Relaxed structures: I41/amd Sn(101) on Fd-3m LaNi2(110)

4 cells of Sn(101) on 2 of LaNi2(110), with [13-1] along [1-1-2]; the film is strained by +1.4% and −4.8% in the plane and +2.4% along its normal. The learned potential PET-MAD placed the film on the substrate, for up to three pairs of terminations. DFT then relaxed up to 6 Å on each side of the interface, with the rest of the substrate held and the rest of the film rigid, and the same atoms of each slab alone.

The strained slab of I41/amd Sn(101) alone (Sn40), relaxed in r2SCAN+rVV10:
40
Lattice="5.1454 7.2767 0 -5.1454 7.2767 0 0 0 25.6" pbc="T T F"
Sn 0.939 4.913 6.645
Sn -1.631 8.551 6.644
Sn 2.231 10.369 6.634
Sn -0.34 14.008 6.638
Sn -0.259 2.301 7.594
Sn -2.829 5.938 7.593
Sn 1.029 7.763 7.592
Sn -1.544 11.401 7.59
Sn -0.433 5.297 9.444
Sn 3.429 7.115 9.437
Sn -3.005 8.934 9.442
Sn 0.856 10.753 9.435
Sn -1.574 2.703 10.469
Sn 2.287 4.524 10.466
Sn -4.146 6.341 10.468
Sn -0.287 8.164 10.467
Sn 0.719 2.107 12.332
Sn -1.853 5.745 12.332
Sn 2.006 7.564 12.332
Sn -0.567 11.203 12.332
Sn 0.868 4.953 13.285
Sn 4.728 6.772 13.285
Sn -1.704 8.591 13.285
Sn 2.155 10.411 13.285
Sn -0.728 2.58 15.145
Sn -3.301 6.219 15.145
Sn 0.558 8.038 15.145
Sn -2.015 11.676 15.145
Sn -0.584 5.437 16.212
Sn 3.276 7.256 16.212
Sn -3.156 9.075 16.212
Sn 0.703 10.895 16.212
Sn -2.013 2.974 17.971
Sn 1.846 4.793 17.971
Sn -4.586 6.613 17.971
Sn -0.727 8.432 17.971
Sn 0.675 2.19 18.975
Sn -1.898 5.828 18.975
Sn 1.961 7.647 18.975
Sn -0.612 11.286 18.975

The interface (La20Ni40Sn40), relaxed in r2SCAN+rVV10:
100
Lattice="5.1454 7.2767 0 -5.1454 7.2767 0 0 0 40.32" pbc="T T F"
Ni 0.003 2.764 7.217
Ni -2.565 6.356 7.221
Ni 2.58 6.356 7.221
Ni 0.003 10.04 7.217
La 0.003 6.934 7.268
La -2.572 9.455 7.261
La 2.574 9.455 7.261
La 0.003 14.211 7.268
Ni -1.288 4.553 8.261
Ni 1.288 4.556 8.263
Ni -1.288 11.83 8.261
Ni 1.288 11.833 8.263
Ni 0 2.61 9.484
Ni -2.574 6.485 9.489
Ni 2.571 6.485 9.489
Ni 0 9.887 9.484
La 0.003 5.572 10.567
Ni -3.862 8.188 10.644
Ni -1.287 8.186 10.645
Ni 1.283 8.188 10.644
Ni 3.858 8.186 10.645
La -2.568 10.796 10.565
La 2.577 10.796 10.565
La 0.003 12.849 10.567
Ni 0 2.729 11.935
Ni -2.573 6.367 11.935
Ni 2.573 6.367 11.935
Ni 0 10.005 11.935
La 0 0 13.221
Ni -1.286 4.548 13.221
Ni 1.286 4.548 13.221
La 0 7.277 13.221
La -2.573 9.096 13.221
La 2.573 9.096 13.221
Ni -1.286 11.825 13.221
Ni 1.286 11.825 13.221
Ni -2.562 6.378 14.437
Ni 0.001 2.72 14.493
Ni 2.568 6.347 14.501
Ni -0.021 9.973 14.488
La -2.571 3.639 15.726
La -0.181 12.69 15.704
La 0.173 5.481 15.84
Ni -3.925 8.076 15.779
Ni -1.193 8.063 15.82
Ni 3.852 8.192 15.845
Ni 1.318 8.193 15.851
La -2.572 10.377 16.252
Ni -2.557 6.333 16.884
Ni 0.084 9.883 17.03
Ni 0.014 2.658 17.053
Ni 2.579 6.494 17.056
Ni -1.333 11.926 18.119
Ni 1.296 11.858 18.139
Ni 1.027 4.665 18.321
Ni -1.38 4.656 18.368
La -4.652 7.137 18.518
La 2.885 9.335 18.564
La -0.632 7.203 18.842
Sn -0.085 10.309 19.64
Sn 2.494 6.293 19.657
La 1.951 2.913 20.013
Sn -3.205 4.96 20.636
Sn -0.519 4.358 20.998
Sn -0.624 1.266 21.278
Sn 1.407 8.505 21.629
Sn -2.688 7.601 21.81
Sn -1.399 12.197 21.965
Sn -0.268 6.474 23.211
Sn -2.967 10.151 23.633
Sn 1.035 11.706 23.566
Sn 3.702 8.476 23.977
Sn 2.343 5.869 24.594
Sn -4.013 7.257 24.612
Sn -1.436 4.075 24.734
Sn -0.325 9.258 24.657
Sn 0.818 3.344 26.521
Sn -1.755 6.982 26.521
Sn 2.104 8.801 26.521
Sn -0.469 12.44 26.521
Sn -0.319 0.733 27.473
Sn -2.892 4.371 27.473
Sn 0.967 6.19 27.473
Sn -1.606 9.829 27.473
Sn -0.63 3.817 29.334
Sn 3.229 5.637 29.334
Sn -3.202 7.456 29.334
Sn 0.657 9.275 29.334
Sn 2.088 3.036 30.401
Sn -0.485 6.674 30.401
Sn 3.374 8.493 30.401
Sn 0.801 12.132 30.401
Sn -1.915 4.211 32.16
Sn 1.944 6.03 32.16
Sn -4.487 7.85 32.16
Sn -0.628 9.669 32.16
Sn 0.773 3.427 33.163
Sn -1.799 7.065 33.163
Sn 2.06 8.884 33.163
Sn -0.513 12.523 33.163
